Relaxed structures: Pm-3m YZn(100) on P4/mmm CoPt(100)

3 cells of YZn(100) on 4 of CoPt(100), with [010] along [001]; the film is strained by +4.5% and +0.3% in the plane and −2.2% along its normal. The learned potential PET-MAD placed the film on the substrate, for up to three pairs of terminations. DFT then relaxed up to 6 Å on each side of the interface, with the rest of the substrate held and the rest of the film rigid, and the same atoms of each slab alone.

The interface (20 Co, 20 Pt, 12 Y and 12 Zn atoms), relaxed in r2SCAN+rVV10:
64
Lattice="0 3.7112 0 -10.6875 0 0 0 0 40.32" pbc="T T F"
Co -8.016 0 7.251
Co -5.344 0 7.251
Co -2.672 0 7.251
Co 0 0 7.251
Pt -9.352 1.856 8.587
Pt -6.68 1.856 8.587
Pt -4.008 1.856 8.587
Pt -1.336 1.856 8.587
Co -8.016 0 9.923
Co -5.344 0 9.923
Co -2.672 0 9.923
Co 0 0 9.923
Pt -9.352 1.856 11.259
Pt -6.68 1.856 11.259
Pt -4.008 1.856 11.259
Pt -1.336 1.856 11.259
Co -8.016 0 12.595
Co -5.344 0 12.595
Co -2.672 0 12.595
Co 0 0 12.595
Pt -9.352 1.856 13.931
Pt -6.68 1.856 13.931
Pt -4.008 1.856 13.931
Pt -1.336 1.856 13.931
Co -5.351 0 15.226
Co -8.054 0 15.275
Co -2.634 0 15.274
Co -0.004 0 15.275
Pt -4.001 1.856 16.542
Pt -6.702 1.856 16.557
Pt -9.369 1.856 16.666
Pt -1.325 1.856 16.667
Co -5.359 0 17.811
Co -8.05 0 17.931
Co -2.668 0 17.908
Co -0.012 0 17.995
Pt -6.639 1.856 19.215
Pt -4.088 1.856 19.189
Pt -9.315 1.856 19.435
Pt -1.441 1.856 19.434
Y -7.36 0 21.068
Y -3.485 0 21.071
Y -0.066 0 21.057
Zn -9.039 1.855 22.94
Zn -5.431 1.855 22.884
Zn -1.799 1.855 22.936
Y -7.195 3.711 24.611
Y -3.654 3.711 24.608
Y -0.081 3.711 24.641
Zn -8.987 1.855 26.374
Zn -5.425 1.855 26.374
Zn -1.862 1.855 26.374
Y -7.206 3.711 28.112
Y -3.644 3.711 28.112
Y -0.081 3.711 28.112
Zn -8.986 1.857 29.825
Zn -5.423 1.857 29.825
Zn -1.86 1.857 29.825
Y -7.209 3.706 31.595
Y -3.647 3.706 31.595
Y -0.084 3.706 31.595
Zn -8.988 1.851 33.121
Zn -5.425 1.851 33.121
Zn -1.863 1.851 33.121

The strained slab of Pm-3m YZn(100) alone (12 Y and 12 Zn atoms), relaxed in r2SCAN+rVV10:
24
Lattice="0 3.7112 0 -10.6875 0 0 0 0 25.6" pbc="T T F"
Y -7.204 0.001 6.851
Y -3.641 0.001 6.851
Y -0.079 0 6.851
Zn -8.986 1.856 8.414
Zn -5.423 1.857 8.413
Zn -1.859 1.856 8.412
Y -3.642 0 10.236
Y -0.08 0.001 10.236
Y -7.204 3.71 10.237
Zn -8.986 1.856 11.984
Zn -5.423 1.856 11.984
Zn -1.861 1.856 11.984
Y -7.204 0 13.722
Y -3.642 0 13.722
Y -0.079 0 13.722
Zn -8.984 1.857 15.434
Zn -5.421 1.857 15.434
Zn -1.859 1.857 15.434
Y -7.207 3.707 17.205
Y -3.645 3.707 17.205
Y -0.082 3.707 17.205
Zn -8.986 1.852 18.731
Zn -5.423 1.852 18.731
Zn -1.861 1.852 18.731

The interface (20 Co, 20 Pt, 12 Y and 12 Zn atoms), relaxed in r2SCAN+rVV10:
64
Lattice="0 3.7112 0 -10.6875 0 0 0 0 38.4" pbc="T T F"
Co -8.016 0 6.653
Co -5.344 0 6.653
Co -2.672 0 6.653
Co 0 0 6.653
Pt -9.352 1.856 7.989
Pt -6.68 1.856 7.989
Pt -4.008 1.856 7.989
Pt -1.336 1.856 7.989
Co -8.016 0 9.325
Co -5.344 0 9.325
Co -2.672 0 9.325
Co 0 0 9.325
Pt -9.352 1.856 10.661
Pt -6.68 1.856 10.661
Pt -4.008 1.856 10.661
Pt -1.336 1.856 10.661
Co -8.016 0 11.997
Co -5.344 0 11.997
Co -2.672 0 11.997
Co 0 0 11.997
Pt -9.352 1.856 13.333
Pt -6.68 1.856 13.333
Pt -4.008 1.856 13.333
Pt -1.336 1.856 13.333
Co -8.007 3.711 14.648
Co -2.676 3.711 14.645
Co -10.685 3.711 14.663
Co -5.341 3.711 14.673
Pt -9.344 1.855 15.966
Pt -6.67 1.855 16.01
Pt -4.001 1.855 16.006
Pt -1.33 1.855 15.968
Co -10.68 3.71 17.267
Co -8.022 3.71 17.263
Co -5.334 3.71 17.314
Co -2.659 3.71 17.263
Pt -9.372 1.854 18.648
Pt -1.311 1.853 18.644
Pt -6.696 1.854 18.779
Pt -3.987 1.854 18.78
Zn -8.35 3.709 19.911
Zn -2.334 3.708 19.912
Zn -5.345 3.709 19.98
Y 0.001 1.847 21.183
Y -7.07 1.853 21.689
Y -3.621 1.852 21.689
Zn -9.02 3.706 23.137
Zn -1.67 3.706 23.135
Zn -5.345 3.706 23.332
Y -7.127 1.85 24.986
Y -3.564 1.85 24.986
Y -0.002 1.85 24.986
Zn -8.908 3.706 26.724
Zn -5.345 3.706 26.724
Zn -1.783 3.706 26.724
Y -7.126 1.852 28.446
Y -3.564 1.852 28.446
Y -0.001 1.852 28.446
Zn -8.909 3.706 30.254
Zn -5.346 3.706 30.254
Zn -1.784 3.706 30.254
Y -7.129 1.847 31.826
Y -3.566 1.847 31.826
Y -0.004 1.847 31.826

The strained slab of Pm-3m YZn(100) alone (12 Y and 12 Zn atoms), relaxed in r2SCAN+rVV10:
24
Lattice="0 3.7112 0 -10.6875 0 0 0 0 25.6" pbc="T T F"
Zn -8.912 3.706 6.748
Zn -5.333 3.705 6.75
Zn -1.801 3.705 6.751
Y -7.128 1.849 8.331
Y -3.568 1.849 8.344
Y -0.006 1.85 8.332
Zn -8.91 3.706 10.176
Zn -5.351 3.706 10.18
Zn -1.782 3.706 10.181
Y -7.129 1.85 11.887
Y -3.566 1.85 11.887
Y -0.004 1.85 11.887
Zn -8.91 3.706 13.625
Zn -5.347 3.706 13.625
Zn -1.785 3.706 13.625
Y -7.128 1.852 15.347
Y -3.566 1.852 15.347
Y -0.003 1.852 15.347
Zn -8.911 3.706 17.155
Zn -5.348 3.706 17.155
Zn -1.786 3.706 17.155
Y -7.13 1.847 18.727
Y -3.568 1.847 18.727
Y -0.006 1.847 18.727

The interface (20 Co, 20 Pt, 12 Y and 12 Zn atoms), relaxed in r2SCAN+rVV10:
64
Lattice="0 3.7112 0 -10.6875 0 0 0 0 40.32" pbc="T T F"
Pt -9.352 1.856 7.355
Pt -6.68 1.856 7.355
Pt -4.008 1.856 7.355
Pt -1.336 1.856 7.355
Co -8.016 0 8.691
Co -5.344 0 8.691
Co -2.672 0 8.691
Co 0 0 8.691
Pt -9.352 1.856 10.027
Pt -6.68 1.856 10.027
Pt -4.008 1.856 10.027
Pt -1.336 1.856 10.027
Co -8.016 0 11.363
Co -5.344 0 11.363
Co -2.672 0 11.363
Co 0 0 11.363
Pt -9.352 1.856 12.699
Pt -6.68 1.856 12.699
Pt -4.008 1.856 12.699
Pt -1.336 1.856 12.699
Co -8.016 0 14.034
Co -5.344 0 14.034
Co -2.672 0 14.034
Co 0 0 14.034
Pt -9.352 1.856 15.352
Pt -6.668 1.856 15.363
Pt -4.008 1.856 15.404
Pt -1.347 1.856 15.366
Co -7.982 0.001 16.601
Co -0.036 0.001 16.605
Co -5.313 0.001 16.706
Co -2.704 0.001 16.713
Pt -9.354 1.858 18.027
Pt -6.669 1.857 18.064
Pt -1.359 1.857 18.069
Pt -4.011 1.857 18.196
Co -10.627 0.002 19.105
Co -8.08 0.002 19.101
Co -5.489 0.002 19.379
Co -2.498 0.002 19.415
Y -7.538 1.858 21.002
Y -0.52 1.859 21.005
Y -4.02 1.859 21.08
Zn -5.808 0.004 22.797
Zn -2.245 0.004 22.789
Zn -9.368 0.004 22.858
Y -7.595 1.86 24.538
Y -4.026 1.86 24.547
Y -0.454 1.86 24.54
Zn -9.369 0.005 26.294
Zn -5.806 0.005 26.294
Zn -2.244 0.005 26.294
Y -7.588 1.86 28.032
Y -4.025 1.86 28.032
Y -0.463 1.86 28.032
Zn -9.367 0.006 29.744
Zn -5.804 0.006 29.744
Zn -2.242 0.006 29.744
Y -7.591 1.856 31.515
Y -4.028 1.856 31.515
Y -0.466 1.856 31.515
Zn -9.369 0.001 33.041
Zn -5.807 0.001 33.041
Zn -2.244 0.001 33.041
